Relaxed structures: amorphous Mo77Cu23

A learned potential made each cell by melting and quenching, and DFT then relaxed it at 0 K.

A cell of the glass, with its volume free (Cu22Mo75), relaxed in r2SCAN:
97
Lattice="11.3557 0 0 0 11.3557 0 0 0 11.3557" pbc="T T T"
Mo 9.839 6.414 0.047
Mo 4.062 1.335 0.198
Mo 2.352 3.579 0.169
Cu 2.662 6.435 0.177
Mo 9.586 1.008 0.381
Mo 9.912 9.349 0.516
Mo 6.811 1.248 0.637
Mo 2.229 10.049 0.806
Mo 5.03 6 0.912
Mo 7.4 10.161 0.895
Mo 9.15 3.711 1.258
Mo 4.775 10.583 1.324
Cu 0.21 -0.001 1.416
Cu 0.392 5.004 1.402
Cu 0.235 2.485 1.526
Mo 6.575 3.488 1.78
Mo 7.289 5.937 2.042
Mo 0.281 7.767 1.959
Mo 3.318 8.13 2.06
Mo 2.504 1.084 2.304
Mo 4.015 3.701 2.382
Cu 2.493 5.695 2.448
Mo 8.609 8.147 2.423
Mo 5.905 8.37 2.561
Cu 9.808 5.875 2.722
Cu 5.311 1.38 2.847
Mo 8.592 1.553 2.804
Mo 9.779 10.338 3.049
Mo 7.061 10.766 3.277
Cu 10.603 3.675 3.432
Mo 1.179 9.953 3.375
Mo 1.807 3.145 3.649
Mo 11.081 1.104 3.775
Cu 8.212 4.203 3.754
Mo 3.965 10.463 3.844
Cu 0.558 5.659 3.9
Mo 4.701 6.475 3.945
Mo 2.194 7.771 4.273
Mo 10.489 7.869 4.298
Mo 5.677 4.26 4.394
Mo 7.624 6.769 4.529
Mo 3.926 2.135 4.81
Cu 7.055 2.176 4.775
Mo 1.905 0.543 5.112
Mo 2.806 5.068 5.088
Cu 5.85 0.203 5.337
Cu 9.448 2.894 5.331
Mo 8.03 9.203 5.252
Mo 8.86 0.326 5.407
Cu 9.825 5.441 5.356
Mo 5.345 8.845 5.365
Mo 11.173 10.028 5.644
Cu 0.356 4.084 6.032
Mo 0.62 7 6.16
Mo 2.536 9.465 6.201
Mo 7.581 4.428 6.321
Mo 11.118 1.52 6.574
Mo 6.348 6.726 6.749
Cu 5.61 2.262 6.81
Mo 2.513 2.736 6.79
Mo 3.552 7.085 6.776
Mo 9.478 7.689 6.848
Mo 4.558 4.61 6.883
Mo 3.986 0.068 7.108
Cu 6.765 10.927 7.424
Mo 8.245 1.838 7.467
Cu 1.785 5.357 7.636
Mo 9.66 10.456 7.639
Mo 9.609 3.946 7.943
Mo 1.39 0.213 8
Mo 0.748 8.73 8.08
Mo 4.689 8.958 8.076
Mo 7.33 8.65 8.411
Cu 10.861 6.119 8.549
Mo 6.51 4.121 8.551
Cu 8.241 6.171 8.639
Mo 0.959 3.191 8.758
Mo 3.566 2.022 9.04
Mo 10.392 1.349 9.133
Mo 6.087 1.554 9.247
Mo 5.473 6.509 9.34
Cu 2.822 7.388 9.265
Mo 3.459 4.74 9.383
Mo 9.706 8.314 9.463
Mo 2.947 10.323 9.669
Mo 8.236 10.874 9.799
Mo 5.578 10.583 9.967
Mo 0.027 10.489 10.091
Mo 8.21 2.677 10.161
Cu 1.01 5.552 10.2
Mo 10.697 3.653 10.658
Mo 1.369 1.314 10.828
Mo 0.861 8.174 10.801
Mo 5.285 3.7 10.851
Mo 7.591 5.188 10.909
Mo 7.355 7.794 11.089
Mo 4.746 8.422 11.079

A cell of the glass, with its volume free (Cu24Mo79), relaxed in r2SCAN:
103
Lattice="11.5775 0 0 0 11.5775 0 0 0 11.5775" pbc="T T T"
Mo 7.554 5.033 0.079
Mo 3.319 10.544 0.082
Mo 7.28 7.931 0.159
Cu 10.264 1.558 0.293
Mo 0.879 6.318 0.271
Mo 9.941 6.352 0.344
Cu 2.296 3.397 0.402
Mo 6.65 10.604 0.711
Mo 0.532 8.846 0.849
Mo 9.45 9.025 0.764
Mo 5.075 1.041 0.977
Mo 4.936 3.789 0.993
Mo 7.456 2.102 1.166
Cu 0.18 11.437 1.206
Mo 5.403 6.186 1.539
Cu 2.494 0.984 1.579
Mo 3.119 8.131 1.609
Cu 0.375 2.4 1.741
Mo 9.612 3.977 1.753
Mo 9.17 0.131 1.968
Mo 2.93 5.343 2.132
Mo 8.155 6.717 2.423
Cu 4.396 10.532 2.449
Mo 0.323 4.838 2.473
Mo 5.811 8.511 2.57
Mo 7.015 4.39 2.827
Mo 10.616 7.296 2.763
Mo 1.842 10.283 2.796
Mo 8.169 9.324 3.068
Mo 2.68 2.977 3.219
Mo 6.776 0.004 3.254
Mo 10.766 10.075 3.305
Mo 5.468 2.269 3.36
Mo 1.565 7.23 3.368
Mo 0.737 0.947 3.732
Mo 8.342 2.413 3.744
Cu 4.76 4.656 3.889
Mo 4.112 7.11 4.146
Mo 3.683 0.615 4.222
Mo 9.195 5.081 4.247
Mo 11.286 3.147 4.415
Mo 9.735 0.561 4.635
Mo 6.732 6.861 4.705
Mo 3.068 9.318 4.775
Mo 2.264 4.768 4.904
Mo 5.697 9.807 4.907
Mo 9.246 7.993 5.038
Mo 11.384 6.019 5.122
Mo 0.412 8.647 5.123
Cu 8.091 10.458 5.548
Mo 6.637 1.087 5.709
Mo 6.826 4.145 5.724
Mo 1.193 11.07 5.71
Mo 4.461 2.866 5.903
Cu 4.575 5.614 6.135
Mo 2.032 2.187 6.181
Mo 9.057 2.94 6.209
Cu 10.347 10.19 6.192
Mo 2.157 6.897 6.371
Mo 3.842 11.258 6.583
Cu 7.338 8.484 6.668
Mo 11.229 1.416 6.803
Mo 8.922 5.977 6.765
Mo 4.7 8.415 6.78
Mo 0.177 4.458 7.015
Mo 11.018 7.513 7.489
Mo 6.37 10.851 7.549
Mo 6.412 6.389 7.586
Mo 2.938 4.441 7.689
Mo 1.798 9.122 7.684
Mo 8.913 0.351 7.753
Mo 7.165 2.069 8.044
Cu 9.051 9.268 8.005
Cu 5.464 4.079 8.105
Mo 4.423 1.597 8.183
Mo 1.803 0.548 8.35
Cu 11.198 10.54 8.351
Cu 10.027 3.144 8.457
Cu 7.857 4.527 8.697
Mo 3.878 7.121 8.764
Mo 1.375 3.079 9.034
Mo 1.24 6.25 8.974
Mo 3.791 10.301 9.077
Mo 6.23 8.691 9.15
Mo 8.395 7.133 9.389
Cu 10.902 1.205 9.475
Mo 10.407 5.476 9.478
Mo 10.978 8.339 9.94
Cu 3.858 3.704 9.995
Mo 5.797 0.072 10.103
Mo 5.732 5.849 10.138
Cu 8.223 9.955 10.117
Cu 1.102 10.622 10.279
Mo 6.256 2.84 10.418
Mo 2.163 8.329 10.402
Cu 8.3 0.742 10.514
Cu 3.394 1.385 10.537
Mo 8.914 3.221 10.666
Cu 10.353 10.881 10.803
Cu 1.083 1.375 11.108
Mo 11.401 3.889 11.147
Mo 3.287 5.91 11.104
Mo 4.757 8.454 11.257

A cell of the glass, with its volume free (Cu22Mo75), relaxed in r2SCAN:
97
Lattice="11.3712 0 0 0 11.3712 0 0 0 11.3712" pbc="T T T"
Mo 5.443 5.3 0.015
Mo 7.732 3.595 0.091
Mo 10.242 1.94 0.153
Cu 8.5 0.064 0.416
Mo 6.187 7.784 0.521
Cu 3.996 0.524 0.581
Mo 10.032 7.243 0.82
Mo 1.541 8.161 0.783
Mo 1.21 1.12 0.962
Cu 6.278 1.309 0.968
Cu 2.91 5.773 1.308
Mo 1.174 3.775 1.379
Mo 8.444 9.125 1.5
Mo 3.76 3.009 1.613
Mo 7.695 5.879 1.586
Mo 10.134 4.653 1.836
Cu 5.534 10.21 1.752
Cu 4.034 7.979 2.089
Mo 2.139 10.422 2.093
Mo 8.624 2.165 2.178
Mo 10.529 0.006 2.266
Mo 6.196 3.6 2.424
Mo 11.178 8.945 2.619
Cu 7.428 11.369 2.697
Mo 0.72 6.304 2.751
Mo 4.708 5.534 2.935
Mo 6.627 8.127 3.133
Mo 4.721 0.87 3.233
Mo 11.107 2.503 3.154
Mo 2.176 1.545 3.368
Mo 9.265 6.936 3.475
Cu 2.342 4.222 3.759
Mo 2.195 8.499 3.831
Mo 8.572 4.061 3.945
Cu 4.682 9.655 3.95
Mo 9.057 9.786 3.96
Mo 6.657 5.821 4.401
Mo 4.603 2.997 4.52
Mo 11.076 4.936 4.627
Mo 9.42 0.992 4.701
Mo 7 1.895 4.748
Cu 2.858 10.894 4.784
Cu 4.502 7.329 4.852
Mo 6.936 10.685 5.117
Mo 0.309 10.77 5.13
Mo 2.04 6.456 5.185
Mo 10.97 8.042 5.194
Cu 0.481 2.135 5.461
Mo 7.655 8.189 5.551
Mo 2.929 1.924 6.003
Mo 4.151 4.915 6.126
Mo 8.992 5.882 6.2
Mo 4.85 0.285 6.265
Mo 9.586 3.195 6.258
Mo 6.797 4.051 6.255
Cu 1.581 4.217 6.303
Cu 5.187 9.009 6.314
Mo 2.065 9.064 6.443
Mo 9.314 10.207 6.55
Cu 10.7 0.888 7.141
Mo 6.355 6.585 7.106
Mo 7.87 1.306 7.161
Mo 0.54 6.914 7.243
Mo 3.636 7.126 7.526
Mo 5.466 2.36 7.563
Cu 2.118 0.097 7.677
Cu 0.676 2.759 7.836
Mo 8.943 7.867 7.838
Mo 6.82 10.318 7.973
Mo 11.322 9.78 8.118
Mo 10.422 5.034 8.249
Cu 3.107 3.13 8.365
Mo 2.031 5.478 8.588
Mo 4.109 9.56 8.554
Mo 7.596 4.059 8.696
Mo 5.141 4.993 8.793
Cu 9.726 2.509 8.906
Mo 4.458 0.596 9.196
Mo 9.227 11.253 9.179
Mo 6.047 7.904 9.296
Mo 1.78 8.393 9.341
Mo 0.277 0.847 9.588
Mo 10.707 7.373 9.688
Mo 7.278 1.468 9.798
Mo 7.921 6.271 9.968
Cu 0.743 3.426 10.107
Mo 8.551 8.991 10.235
Mo 3.607 6.939 10.441
Mo 2.094 10.746 10.399
Cu 2.663 1.99 10.477
Mo 5.162 2.854 10.495
Mo 6.33 10.488 10.581
Cu 3.029 4.341 10.69
Mo 9.898 4.653 10.724
Mo 0.83 5.898 11.063
Mo 4.023 9.343 11.218
Mo 10.973 10.086 11.311

A cell of the glass, with its volume free (Cu24Mo79), relaxed in r2SCAN:
103
Lattice="11.5822 0 0 0 11.5822 0 0 0 11.5822" pbc="T T T"
Cu 6.991 10.958 0.042
Mo 1.475 2.381 0.058
Mo 6.203 6.932 0.121
Cu 5.929 1.527 0.198
Mo 8.148 3.042 0.318
Mo 3.581 0.216 0.397
Mo 10.069 6.899 0.73
Mo 4.914 9.565 0.692
Cu 7.895 8.644 0.752
Cu 3.955 2.819 0.876
Mo 10.73 4.439 0.878
Mo 10.361 1.837 0.955
Mo 11.305 9.17 0.982
Mo 0.72 0.03 1.274
Mo 4.794 5.261 1.496
Mo 9.453 10.811 1.502
Mo 3.393 7.772 1.647
Mo 2.068 4.667 1.757
Mo 6.237 3.243 2.106
Mo 7.815 1.12 2.25
Mo 8.058 5.861 2.158
Mo 0.893 7.177 2.389
Cu 2.528 1.619 2.457
Mo 2.572 10.349 2.523
Mo 4.948 0.666 2.584
Mo 6.896 10.202 2.572
Cu 0.429 2.86 2.732
Mo 6.215 7.65 2.773
Mo 9.205 8.418 2.989
Mo 8.954 3.29 3.186
Cu 10.428 0.978 3.314
Mo 10.476 5.335 3.278
Mo 11.479 9.848 3.547
Mo 3.926 3.435 3.587
Mo 3.649 6.307 3.637
Mo 4.606 9.609 3.879
Cu 1.097 0.551 3.961
Mo 6.382 5.171 4.009
Cu 8.941 10.933 4.131
Mo 1.568 4.842 4.277
Mo 2.066 8.338 4.357
Cu 11.153 7.436 4.582
Mo 6.459 0.184 4.84
Mo 6.101 2.723 4.865
Mo 3.762 0.429 4.975
Mo 10.828 3.053 5.041
Mo 8.544 6.892 4.985
Mo 7.294 9.189 4.999
Mo 5.34 7.588 5.3
Cu 9.874 9.165 5.682
Mo 8.64 4.422 5.753
Cu 4.406 4.973 5.765
Mo 10.515 0.512 5.888
Mo 1.493 2.133 5.878
Cu 11.024 5.523 5.991
Mo 0.888 10.524 5.988
Cu 2.787 6.654 6.249
Mo 8.326 2.05 6.388
Mo 3.036 9.232 6.579
Cu 8.195 10.988 6.588
Mo 3.698 2.774 6.678
Mo 6.716 5.804 6.677
Cu 1.71 4.641 6.829
Mo 0.485 7.911 6.922
Mo 5.514 10.061 7.115
Mo 5.797 0.944 7.259
Mo 3.115 0.294 7.553
Mo 10.859 3.336 7.636
Mo 6.014 3.562 7.622
Mo 7.66 8.448 7.604
Mo 9.473 6.769 7.69
Mo 4.797 7.488 7.835
Mo 0.406 0.765 8.053
Mo 10.147 9.946 8.056
Cu 0.25 5.721 8.335
Mo 9.411 0.985 8.483
Mo 3.958 5.075 8.475
Mo 1.216 9.78 8.648
Mo 1.829 2.906 8.725
Mo 8.383 4.011 8.684
Mo 2.193 7.295 8.818
Cu 7.499 10.913 8.868
Mo 6.622 6.132 9.185
Mo 3.719 9.514 9.396
Mo 7.132 1.954 9.481
Mo 4.197 2.338 9.604
Mo 5.169 11.54 9.736
Mo 11.174 8.092 9.913
Mo 2.05 0.415 10.034
Cu 10.211 5.482 9.977
Mo 6.242 8.932 9.978
Mo 10.559 2.688 10.123
Cu 8.569 7.43 10.118
Cu 0.815 4.552 10.345
Mo 9.152 9.787 10.412
Mo 11.183 11.228 10.534
Mo 3.985 6.96 10.616
Mo 5.818 4.126 10.776
Cu 3.124 4.501 10.904
Cu 8.769 0.72 10.967
Cu 8.209 5.336 11.157
Mo 1.969 9.304 11.344
Mo 1.181 6.723 11.468

A cell of the glass, with its volume free (Cu22Mo75), relaxed in r2SCAN:
97
Lattice="11.3574 0 0 0 11.3574 0 0 0 11.3574" pbc="T T T"
Mo 10.7 10.175 0.144
Mo 5.564 2.379 0.292
Cu 8.096 10.171 0.284
Mo 8.79 5.74 0.499
Cu 5.944 11.185 0.462
Cu 2.921 1.278 0.705
Mo 10.271 1.323 0.736
Mo 6.41 5.509 0.963
Mo 8.046 3.075 1.178
Mo 5.734 8.276 1.345
Cu 3.186 3.514 1.488
Mo 2.792 8.137 1.539
Mo 10.42 3.959 1.719
Mo 0.125 8.185 1.68
Mo 8.669 8.127 1.788
Mo 3.921 10.337 1.816
Cu 7.739 0.693 1.859
Mo 1.093 10.982 1.933
Mo 1.262 5.432 2.051
Mo 3.958 5.931 2.239
Cu 5.202 1.129 2.44
Mo 0.886 2.336 2.501
Mo 9.678 10.582 2.492
Mo 5.312 3.863 2.9
Mo 10.036 6.394 3.112
Mo 6.794 9.894 3.095
Mo 8.141 4.466 3.165
Mo 2.857 1.144 3.385
Cu 9.706 2.034 3.496
Mo 6.533 6.575 3.513
Mo 6.989 2.042 3.881
Cu 2.482 4.08 3.864
Mo 4.613 8.215 3.85
Mo 2.299 9.588 3.882
Mo 10.884 8.984 4.035
Mo 1.725 6.895 4.05
Mo 0.141 0.09 4.547
Mo 11.178 4.449 4.5
Mo 4.975 10.94 4.636
Mo 8.313 8.362 4.66
Mo 8.375 11.321 4.782
Mo 4.28 2.613 5.126
Mo 4.084 5.649 5.124
Cu 6.391 4.33 5.211
Cu 8.431 5.876 5.26
Mo 1.13 2.309 5.367
Cu 8.667 3.425 5.477
Mo 10.56 7.033 5.78
Mo 2.729 11.305 5.827
Mo 3.674 8.508 6.233
Mo 6.638 9.553 6.183
Mo 9.996 1.512 6.27
Mo 6.382 1.751 6.329
Mo 5.967 6.759 6.273
Mo 1.087 9.112 6.524
Mo 1.564 6.459 6.62
Mo 9.894 9.815 6.622
Mo 2.374 4.053 6.761
Mo 10.513 4.686 7.038
Cu 7.692 4.938 7.238
Mo 0.708 0.24 7.366
Mo 8.109 7.629 7.539
Mo 5.048 11.033 7.472
Mo 7.958 0.297 7.624
Mo 3.345 1.733 7.573
Mo 5.24 4.008 7.558
Mo 8.619 2.848 8.19
Mo 3.73 5.904 8.16
Mo 0.471 2.736 8.257
Mo 10.934 7.552 8.308
Mo 5.224 8.314 8.387
Cu 2.766 10.362 8.47
Cu 2.434 8.01 8.717
Mo 0.922 5.242 8.988
Mo 10.135 0.558 9.078
Mo 5.867 1.965 9.107
Mo 6.445 6.025 9.146
Mo 9.045 9.401 9.102
Mo 9.268 5.748 9.203
Cu 0.458 9.776 9.179
Mo 6.623 10.462 9.41
Mo 3.022 3.105 9.6
Cu 3.947 0.545 10.023
Mo 1.028 0.999 10.189
Mo 10.061 3.455 10.24
Cu 7.326 3.933 10.227
Mo 8.042 1.32 10.506
Mo 7.29 7.896 10.531
Mo 4.452 9.451 10.572
Mo 4.698 4.508 10.738
Cu 1.178 7.822 10.687
Mo 4.412 7.055 10.77
Cu 10.011 7.794 10.817
Cu 2.369 5.685 11.086
Cu 2.088 10.157 11.051
Mo 1.102 3.388 11.326
Cu 11.243 5.796 11.273

A cell of the glass, with its volume free (Cu24Mo79), relaxed in r2SCAN:
103
Lattice="11.5897 0 0 0 11.5897 0 0 0 11.5897" pbc="T T T"
Mo 7.942 0.288 0.138
Mo 8.787 6.255 0.144
Mo 6.308 7.448 0.243
Mo 3.77 8.385 0.153
Mo 1.532 6.716 0.423
Mo 8.344 9.224 0.715
Mo 10.53 0.156 0.91
Mo 11.305 4.768 0.865
Mo 9.145 2.878 1.129
Mo 2.36 3.462 1.083
Mo 1.008 9.541 1.233
Mo 5.646 10.323 1.234
Mo 6.83 4.825 1.291
Mo 1.429 0.727 1.511
Mo 3.991 1.044 1.669
Mo 6.434 1.711 1.66
Mo 10.767 7.304 1.883
Cu 4.962 6.306 2.319
Cu 3.231 10.05 2.29
Mo 7.591 7.524 2.464
Mo 2.485 7.522 2.639
Mo 0.033 2.966 2.657
Mo 4.817 3.79 2.692
Mo 9.128 5.081 2.749
Mo 9.823 9.576 2.766
Mo 7.462 10.91 2.819
Mo 9.304 1.009 2.895
Cu 5.038 8.503 2.857
Mo 2.423 4.998 3.127
Cu 7.344 3.217 3.355
Cu 0.106 11.165 3.43
Mo 2.453 2.497 3.641
Mo 11.465 5.662 3.756
Cu 5.056 10.678 3.914
Cu 2.616 11.562 3.952
Mo 4.804 1.635 4.148
Mo 0.67 8.602 4.063
Mo 6.924 5.589 4.207
Mo 9.613 3.076 4.436
Mo 9.266 7.422 4.37
Cu 7.289 1.264 4.664
Cu 6.564 8.168 4.724
Mo 4.528 6.431 4.813
Mo 3.219 8.857 4.918
Cu 8.226 9.8 4.995
Mo 0.265 1.44 5.153
Cu 9.398 0.33 5.364
Mo 1.909 6.341 5.438
Mo 0.698 3.898 5.619
Mo 4.06 4.078 5.666
Mo 10.637 9.623 5.703
Cu 1.374 10.77 5.778
Mo 6.902 3.702 5.923
Mo 9.311 4.931 6.038
Cu 6.444 11.023 5.985
Mo 2.629 1.655 6.166
Mo 11.017 7.017 6.164
Mo 3.898 10.866 6.298
Cu 5.282 1.704 6.581
Cu 5.284 8.453 6.6
Mo 8.362 7.844 6.852
Mo 10.152 2.196 6.963
Cu 7.709 1.391 7.063
Mo 6.533 5.847 7.239
Mo 1.767 8.708 7.163
Mo 3.652 6.726 7.285
Mo 2.397 4.29 7.636
Mo 8.928 10.588 7.554
Mo 11.375 11.063 7.871
Cu 0.851 6.292 8.023
Cu 6.637 9.611 8.006
Cu 5.248 0.015 8.292
Mo 0.976 1.978 8.293
Cu 8.313 3.608 8.273
Mo 10.7 8.46 8.39
Mo 2.41 11.337 8.446
Cu 3.782 2.172 8.539
Mo 11.122 4.009 8.468
Mo 9.338 5.971 8.502
Cu 6.153 2.627 8.618
Mo 4.659 4.668 8.839
Mo 3.887 9.331 8.869
Cu 7.398 0.433 9.206
Mo 5.452 7.356 9.361
Mo 8.173 7.979 9.534
Mo 9.741 1.578 9.635
Mo 2.676 6.765 9.694
Mo 1.315 9.037 9.937
Mo 6.89 5.205 10.043
Mo 9.462 10.522 10.007
Mo 2.028 4.206 10.234
Mo 11.187 6.372 10.297
Cu 9.558 4.149 10.463
Mo 6.238 9.947 10.454
Mo 0.472 11.451 10.456
Mo 5.251 0.799 10.705
Mo 2.576 1.646 10.717
Mo 7.415 2.654 10.809
Mo 11.587 2.455 11.174
Mo 4.822 3.248 11.347
Mo 10.678 8.708 11.326
Mo 3.159 10.774 11.292
Mo 4.259 5.624 11.585
